Relaxed structures: R-3m NaLuS2(10-14) on P31c Si3N4(10-10)

3 cells of NaLuS2(10-14) on 2 of Si3N4(10-10), with [20-2-1] along [1-210]; the film is strained by −2.2% and −3.2% in the plane and +1.3% along its normal. The learned potential PET-MAD placed the film on the substrate, for up to three pairs of terminations. DFT then relaxed up to 6 Å on each side of the interface, with the rest of the substrate held and the rest of the film rigid, and the same atoms of each slab alone.

The interface (21 Lu, 96 N, 21 Na, 42 S and 72 Si atoms), relaxed in r2SCAN+rVV10:
252
Lattice="0 7.7442 0 -11.2272 0 0 0 0 51.84" pbc="T T F"
Si -5.657 0.753 6.781
Si -0.044 0.753 6.781
N -9.63 1.053 6.923
N -4.016 1.053 6.923
N -9.039 3.832 7.057
N -3.425 3.832 7.057
N -6.952 1.631 7.253
N -1.338 1.631 7.253
N -11.148 6.882 7.272
N -5.534 6.882 7.272
Si -8.588 2.337 7.405
Si -2.974 2.337 7.405
N -8.276 6.314 7.629
N -2.663 6.314 7.629
Si -9.547 7.311 7.883
Si -3.933 7.311 7.883
Si -8.569 4.718 8.373
Si -2.955 4.718 8.373
Si -6.773 6.425 8.392
Si -1.159 6.425 8.392
Si -6.821 1.581 9.071
Si -1.208 1.581 9.071
N -6.881 4.861 9.068
N -1.267 4.861 9.068
N -8.334 2.305 9.222
N -2.721 2.305 9.222
N -11.06 2.429 9.56
N -5.447 2.429 9.56
N -9.642 7.73 9.553
N -6.766 7.704 9.566
N -4.028 7.73 9.553
N -1.152 7.704 9.566
N -9.76 4.974 9.686
N -4.146 4.974 9.686
Si -5.645 4.106 9.998
Si -0.031 4.106 9.998
Si -9.627 1.611 10.084
Si -4.014 1.611 10.084
Si -9.611 6.413 10.636
Si -3.997 6.413 10.636
Si -6.785 7.4 11.239
Si -1.172 7.4 11.239
N -8.209 6.502 11.635
N -2.595 6.502 11.635
N -5.929 3.872 11.73
N -0.316 3.872 11.73
N -11.004 6.506 11.658
N -5.39 6.506 11.658
N -9.697 1.687 11.805
N -4.083 1.687 11.805
N -6.89 1.158 12.11
N -1.277 1.158 12.11
Si -5.615 2.301 12.381
Si -0.001 2.301 12.381
Si -5.615 5.221 12.765
Si -0.001 5.221 12.765
Si -8.422 1.349 12.93
Si -2.808 1.349 12.93
Si -8.422 6.173 13.314
Si -2.808 6.173 13.314
N -9.697 5.03 13.585
N -4.083 5.03 13.585
N -6.89 5.559 13.89
N -1.277 5.559 13.89
N -8.736 0 13.965
N -3.123 0 13.965
N -8.203 2.628 14.088
N -2.589 2.628 14.088
N -11.009 2.664 14.067
N -5.396 2.664 14.067
Si -9.587 3.558 14.501
Si -3.973 3.558 14.501
Si -6.78 2.557 15.079
Si -1.166 2.557 15.079
Si -6.78 5.501 15.623
Si -1.166 5.501 15.623
Si -8.422 0.222 15.651
Si -2.808 0.222 15.651
N -6.89 1.028 15.896
N -1.277 1.028 15.896
N -9.584 3.872 16.201
N -6.777 3.872 16.201
N -3.97 3.872 16.201
N -1.163 3.872 16.201
N -11.009 6.324 16.222
N -8.203 6.324 16.18
N -5.396 6.324 16.222
N -2.589 6.324 16.18
N -9.697 1.028 16.506
N -4.083 1.028 16.506
Si -5.615 0.222 16.75
Si -0.001 0.222 16.75
Si -9.587 5.501 16.779
Si -3.973 5.501 16.779
Si -9.587 2.557 17.322
Si -3.973 2.557 17.322
Si -6.78 3.558 17.9
Si -1.166 3.558 17.9
N -11.009 2.628 18.314
N -5.396 2.628 18.314
N -8.203 2.664 18.335
N -2.589 2.664 18.335
N -5.929 0 18.436
N -0.316 0 18.436
N -9.697 5.559 18.512
N -4.083 5.559 18.512
N -6.89 5.03 18.817
N -1.277 5.03 18.817
Si -5.615 6.173 19.087
Si -0.001 6.173 19.087
Si -5.615 1.349 19.471
Si -0.001 1.349 19.471
Si -8.422 5.221 19.637
Si -2.808 5.221 19.637
Si -8.422 2.301 20.021
Si -2.808 2.301 20.021
N -9.697 1.158 20.291
N -4.083 1.158 20.291
N -6.886 1.701 20.584
N -1.256 1.725 20.614
N -8.754 3.876 20.673
N -3.091 3.878 20.707
N -11.005 6.502 20.763
N -8.186 6.503 20.773
N -5.396 6.535 20.775
N -2.596 6.508 20.771
Si -9.582 7.406 21.166
Si -3.981 7.431 21.226
Si -1.184 6.42 21.75
Si -6.776 6.438 21.792
Si -6.759 1.65 22.307
Si -1.192 1.64 22.346
Si -8.426 4.103 22.358
Si -2.811 4.095 22.419
N -6.897 4.911 22.606
N -1.308 4.966 22.712
N -8.204 2.454 22.841
N -9.557 7.715 22.839
N -1.181 7.734 22.828
N -6.782 0.037 22.894
N -2.612 2.441 22.94
N -5.384 2.459 22.928
N -4.008 7.726 22.923
N -11.09 2.378 23.182
N -9.629 4.906 23.292
N -4.085 4.873 23.302
Si -9.547 1.584 23.391
Si -4.008 1.604 23.514
Si -5.648 4.099 23.528
Si -0.044 4.604 23.877
Si -9.538 6.464 24.02
Si -4.087 6.411 24.112
Si -1.173 7.295 24.478
Si -6.703 7.495 24.601
N -11.082 6.265 24.812
Si -0.102 2.219 24.988
N -5.507 6.436 25.027
N -9.744 1.499 25.115
N -6.134 3.772 25.11
N -8.263 6.815 25.137
N -2.716 6.778 25.112
N -4.14 1.561 25.34
N -0.354 3.813 25.344
N -1.251 1.041 25.39
N -6.95 1.117 25.713
Si -5.691 2.338 25.86
Si -8.618 0.602 26.023
Si -2.813 0.572 25.967
Lu -6.947 5.246 26.48
Lu -11.198 5.202 26.986
S -9.072 3.944 27.583
S -5.528 3.346 27.847
S -9.422 7.644 27.85
S -1.882 3.745 28.039
S -2.127 7.539 27.957
Na -11.218 1.859 28.211
Lu -3.75 5.437 28.224
S -5.729 7.076 28.232
Na -7.497 1.725 28.447
Na -3.703 1.758 28.573
S -0.056 5.67 30.484
Na -9.4 3.632 30.589
S -3.74 5.515 30.794
Na -1.813 3.568 30.904
Lu -9.365 7.31 30.94
Lu -5.726 7.279 30.896
S -0.01 1.501 31.015
Na -5.713 3.529 31.006
S -7.555 5.521 30.97
Lu -1.87 7.405 30.982
S -7.537 1.475 31.056
S -3.803 1.458 31.106
S -9.392 7.379 33.614
S -5.649 7.379 33.614
S -1.907 7.379 33.614
Lu -7.521 1.485 33.727
Lu -3.779 1.485 33.727
Lu -0.036 1.485 33.727
Na -7.521 5.357 33.727
Na -3.779 5.357 33.727
Na -0.036 5.357 33.727
S -9.392 3.336 33.84
S -5.65 3.336 33.84
S -1.907 3.336 33.84
S -7.521 1.481 36.416
S -3.778 1.481 36.416
S -0.036 1.481 36.416
Lu -9.392 3.331 36.528
Lu -5.65 3.331 36.528
Lu -1.907 3.331 36.528
Na -9.392 7.203 36.529
Na -5.65 7.203 36.529
Na -1.907 7.203 36.529
S -7.521 5.182 36.642
S -3.778 5.182 36.642
S -0.036 5.182 36.642
S -9.392 3.326 39.217
S -5.649 3.326 39.217
S -1.907 3.326 39.217
Na -7.521 1.305 39.33
Na -3.779 1.305 39.33
Na -0.036 1.305 39.33
Lu -7.521 5.177 39.33
Lu -3.779 5.177 39.33
Lu -0.036 5.177 39.33
S -9.392 7.028 39.443
S -5.65 7.028 39.443
S -1.907 7.028 39.443
S -7.52 5.162 42.026
S -3.778 5.162 42.026
S -0.035 5.162 42.026
Lu -9.391 7 42.141
Lu -5.649 7 42.141
Lu -1.907 7 42.141
S -7.519 1.145 42.162
S -3.777 1.145 42.162
S -0.034 1.145 42.162
Na -9.392 3.169 42.165
Na -5.649 3.169 42.165
Na -1.907 3.169 42.165
Lu -7.519 1.24 44.745
Lu -3.777 1.24 44.745
Lu -0.034 1.24 44.745
S -9.389 7.091 44.825
S -5.647 7.091 44.825
S -1.904 7.091 44.825
Na -7.517 4.996 44.962
Na -3.775 4.996 44.962
Na -0.032 4.996 44.962
S -9.389 2.968 45.123
S -5.646 2.968 45.123
S -1.904 2.968 45.123

The strained slab of R-3m NaLuS2(10-14) alone (21 Lu, 21 Na and 42 S atoms), relaxed in r2SCAN+rVV10:
84
Lattice="0 7.7442 0 -11.2272 0 0 0 0 30.24" pbc="T T F"
S -9.397 3.704 6.532
S -5.654 3.704 6.533
S -1.912 3.704 6.532
Na -7.525 1.665 6.662
Na -3.783 1.665 6.659
Na -0.041 1.665 6.655
S -9.397 7.309 6.816
S -5.654 7.309 6.816
S -1.912 7.309 6.815
Lu -7.526 5.43 6.902
Lu -3.783 5.43 6.902
Lu -0.041 5.43 6.902
Na -9.397 3.486 9.472
Na -5.655 3.486 9.473
Na -1.912 3.486 9.472
S -7.526 5.523 9.478
S -3.783 5.523 9.478
S -0.041 5.523 9.478
Lu -9.397 7.401 9.507
Lu -5.655 7.401 9.507
Lu -1.912 7.402 9.507
S -7.526 1.484 9.625
S -3.784 1.484 9.625
S -0.041 1.484 9.625
S -9.398 7.377 12.204
S -5.655 7.377 12.204
S -1.913 7.377 12.204
Lu -7.527 1.483 12.317
Lu -3.784 1.483 12.317
Lu -0.042 1.483 12.317
Na -7.527 5.355 12.317
Na -3.784 5.355 12.317
Na -0.042 5.355 12.317
S -9.398 3.334 12.43
S -5.655 3.334 12.43
S -1.913 3.334 12.43
S -7.526 1.479 15.006
S -3.784 1.479 15.006
S -0.042 1.479 15.006
Lu -9.398 3.329 15.119
Lu -5.655 3.329 15.119
Lu -1.913 3.329 15.119
Na -9.398 7.201 15.119
Na -5.656 7.201 15.119
Na -1.913 7.201 15.119
S -7.527 5.18 15.232
S -3.784 5.18 15.232
S -0.042 5.18 15.232
S -9.398 3.324 17.807
S -5.655 3.324 17.807
S -1.913 3.324 17.807
Na -7.527 1.303 17.921
Na -3.784 1.303 17.921
Na -0.042 1.303 17.921
Lu -7.527 5.175 17.92
Lu -3.784 5.175 17.92
Lu -0.042 5.175 17.92
S -9.398 7.026 18.034
S -5.655 7.026 18.034
S -1.913 7.026 18.034
S -7.526 5.16 20.616
S -3.784 5.16 20.616
S -0.041 5.16 20.616
Lu -9.397 6.998 20.731
Lu -5.655 6.998 20.731
Lu -1.912 6.998 20.731
S -7.525 1.143 20.752
S -3.782 1.143 20.752
S -0.04 1.143 20.752
Na -9.398 3.167 20.756
Na -5.655 3.167 20.756
Na -1.913 3.167 20.756
Lu -7.525 1.238 23.336
Lu -3.782 1.238 23.336
Lu -0.04 1.238 23.336
S -9.395 7.089 23.415
S -5.652 7.089 23.415
S -1.91 7.089 23.415
Na -7.523 4.994 23.553
Na -3.78 4.994 23.553
Na -0.038 4.994 23.553
S -9.394 2.966 23.714
S -5.652 2.966 23.714
S -1.909 2.966 23.714

The interface (21 Lu, 96 N, 21 Na, 42 S and 72 Si atoms), relaxed in r2SCAN+rVV10:
252
Lattice="0 7.7442 0 -11.2272 0 0 0 0 53.76" pbc="T T F"
N -10.384 6.242 6.897
N -4.771 6.242 6.897
N -9.709 1.291 7.08
N -4.096 1.291 7.08
N -8.443 3.973 7.478
N -2.829 3.973 7.478
Si -10.549 0.008 7.588
Si -4.936 0.008 7.588
Si -9.388 5.329 7.78
Si -3.775 5.329 7.78
Si -9.474 2.566 8.089
Si -3.86 2.566 8.089
Si -7.068 3.574 8.747
Si -1.454 3.574 8.747
N -11.09 2.799 8.985
N -5.476 2.799 8.985
N -5.782 0 9.131
N -0.168 0 9.131
N -8.212 2.407 9.287
N -2.599 2.407 9.287
N -9.683 5.553 9.454
N -4.07 5.553 9.454
N -6.954 5.07 9.652
N -1.34 5.07 9.652
Si -5.631 6.179 9.908
Si -0.017 6.179 9.908
Si -5.647 1.431 10.175
Si -0.034 1.431 10.175
Si -8.431 5.232 10.571
Si -2.817 5.232 10.571
Si -8.442 2.238 10.937
Si -2.828 2.238 10.937
N -9.784 1.181 11.149
N -4.171 1.181 11.149
N -6.88 1.651 11.436
N -1.266 1.651 11.436
N -8.733 3.848 11.541
N -3.12 3.848 11.541
N -11.046 6.541 11.595
N -5.433 6.541 11.595
N -8.233 6.516 11.69
N -2.62 6.516 11.69
Si -9.64 7.454 12.052
Si -4.027 7.454 12.052
Si -6.78 6.429 12.637
Si -1.166 6.429 12.637
Si -6.78 1.629 13.18
Si -1.166 1.629 13.18
Si -8.422 4.094 13.209
Si -2.808 4.094 13.209
N -6.89 4.9 13.453
N -1.277 4.9 13.453
N -8.203 2.452 13.738
N -2.589 2.452 13.738
N -9.584 0 13.758
N -6.777 0 13.758
N -3.97 0 13.758
N -1.163 0 13.758
N -11.009 2.452 13.779
N -5.396 2.452 13.779
N -9.697 4.9 14.064
N -4.083 4.9 14.064
Si -9.587 1.629 14.337
Si -3.973 1.629 14.337
Si -5.615 4.094 14.308
Si -0.001 4.094 14.308
Si -9.587 6.429 14.88
Si -3.973 6.429 14.88
Si -6.78 7.431 15.458
Si -1.166 7.431 15.458
N -11.009 6.5 15.871
N -8.203 6.536 15.892
N -5.396 6.5 15.871
N -2.589 6.536 15.892
N -5.929 3.872 15.994
N -0.316 3.872 15.994
N -9.697 1.687 16.069
N -4.083 1.687 16.069
N -6.89 1.158 16.375
N -1.277 1.158 16.375
Si -5.615 2.301 16.645
Si -0.001 2.301 16.645
Si -5.615 5.221 17.029
Si -0.001 5.221 17.029
Si -8.422 1.349 17.195
Si -2.808 1.349 17.195
Si -8.422 6.173 17.578
Si -2.808 6.173 17.578
N -9.697 5.03 17.849
N -4.083 5.03 17.849
N -8.736 0 18.23
N -3.123 0 18.23
N -6.89 5.559 18.154
N -1.277 5.559 18.154
N -11.009 2.664 18.331
N -5.396 2.664 18.331
N -8.203 2.628 18.352
N -2.589 2.628 18.352
Si -9.587 3.558 18.766
Si -3.973 3.558 18.766
Si -6.78 2.557 19.344
Si -1.166 2.557 19.344
Si -8.422 0.222 19.916
Si -2.808 0.222 19.916
Si -6.78 5.501 19.887
Si -1.166 5.501 19.887
N -6.89 1.028 20.16
N -1.277 1.028 20.16
N -8.203 6.324 20.444
N -2.589 6.324 20.444
N -9.584 3.872 20.465
N -6.777 3.872 20.465
N -3.97 3.872 20.465
N -1.163 3.872 20.465
N -11.009 6.324 20.486
N -5.396 6.324 20.486
N -9.697 1.028 20.77
N -4.083 1.028 20.77
Si -5.615 0.222 21.015
Si -0.001 0.222 21.015
Si -9.587 5.501 21.043
Si -3.973 5.501 21.043
Si -9.611 2.564 21.569
Si -4.013 2.565 21.604
Si -6.836 3.595 22.182
Si -1.232 3.555 22.153
N -11.063 2.62 22.512
N -5.449 2.647 22.586
N -8.253 2.689 22.605
N -5.905 0.007 22.715
N -2.661 2.698 22.661
N -0.335 7.701 22.674
N -9.686 5.524 22.752
N -4.075 5.516 22.815
N -1.341 5.018 23.037
N -6.953 5.06 23.125
Si -5.627 6.141 23.337
Si -0.021 6.091 23.26
Si -0.048 1.343 23.63
Si -5.688 1.387 23.752
Si -2.78 5.203 24.026
Si -8.483 5.31 24.01
Si -8.501 2.342 24.278
Si -2.802 2.397 24.376
N -9.783 1.199 24.514
N -4.138 1.266 24.64
N -1.275 1.685 24.775
N -6.964 1.747 24.864
N -10.956 6.216 24.899
N -8.739 3.898 25.023
N -5.369 6.486 25.003
N -2.497 6.662 25.024
N -8.295 6.664 25.147
Si -3.972 7.414 25.144
N -2.935 3.9 25.197
Si -9.851 7.437 25.408
Si -6.765 6.505 26.129
Si -0.959 6.459 26.085
Si -0.739 1.551 26.392
N -11.14 0.111 26.636
Si -7.052 1.415 26.577
Si -7.969 3.93 26.577
N -6.904 5.072 26.943
Si -2.327 4.026 26.981
N -6.343 0.068 27.094
N -1.412 5.39 27.197
N -8.096 2.439 27.338
N -1.481 2.558 27.396
S -3.736 4.044 28.591
Na -5.493 6.29 29.027
Na -1.414 6.21 29.491
Lu -1.372 2.341 29.72
S -10.773 4.182 29.687
S -3.352 0.536 29.861
S -10.768 0.561 29.919
Lu -8.866 2.465 29.856
Lu -5.279 2.338 30.02
S -7.002 4.212 30.028
Na -8.923 6.192 29.965
S -7.084 0.543 30.078
S -1.507 2.414 32.411
Lu -3.318 0.486 32.594
Lu -10.822 0.568 32.625
S -8.95 2.381 32.568
S -5.145 2.388 32.58
Na -10.808 4.405 32.565
Lu -7.085 0.528 32.701
Na -7.076 4.414 32.729
S -1.445 6.427 32.744
Na -3.329 4.437 32.797
S -5.198 6.434 32.794
S -8.964 6.453 32.794
S -10.815 0.568 35.346
S -7.072 0.568 35.346
S -3.33 0.568 35.346
Na -8.944 2.589 35.459
Na -5.202 2.589 35.459
Na -1.459 2.589 35.459
Lu -8.944 6.461 35.459
Lu -5.201 6.461 35.459
Lu -1.459 6.461 35.459
S -10.815 4.611 35.572
S -7.072 4.611 35.572
S -3.33 4.611 35.572
S -8.944 6.466 38.147
S -5.201 6.466 38.147
S -1.459 6.466 38.147
Na -10.815 0.744 38.26
Na -7.073 0.744 38.26
Na -3.33 0.744 38.26
Lu -10.815 4.616 38.26
Lu -7.073 4.616 38.26
Lu -3.33 4.616 38.26
S -8.944 2.765 38.373
S -5.201 2.765 38.373
S -1.459 2.765 38.373
S -10.815 4.62 40.949
S -7.072 4.62 40.949
S -3.33 4.62 40.949
Lu -8.944 2.77 41.062
Lu -5.201 2.77 41.062
Lu -1.459 2.77 41.062
Na -8.944 6.642 41.062
Na -5.202 6.642 41.062
Na -1.459 6.642 41.062
S -10.815 0.919 41.175
S -7.072 0.919 41.175
S -3.33 0.919 41.175
S -8.943 2.785 43.758
S -5.201 2.785 43.758
S -1.458 2.785 43.758
Lu -10.814 0.947 43.873
Lu -7.072 0.947 43.873
Lu -3.33 0.947 43.873
Na -10.815 4.778 43.897
Na -7.072 4.778 43.897
Na -3.33 4.778 43.897
S -8.942 6.802 43.894
S -5.199 6.802 43.894
S -1.457 6.802 43.894
Lu -8.942 6.707 46.477
Lu -5.199 6.707 46.477
Lu -1.457 6.707 46.477
S -10.812 0.855 46.556
S -7.07 0.855 46.556
S -3.327 0.855 46.556
Na -8.94 2.951 46.694
Na -5.198 2.951 46.694
Na -1.455 2.951 46.694
S -10.811 4.978 46.855
S -7.069 4.978 46.855
S -3.327 4.978 46.855
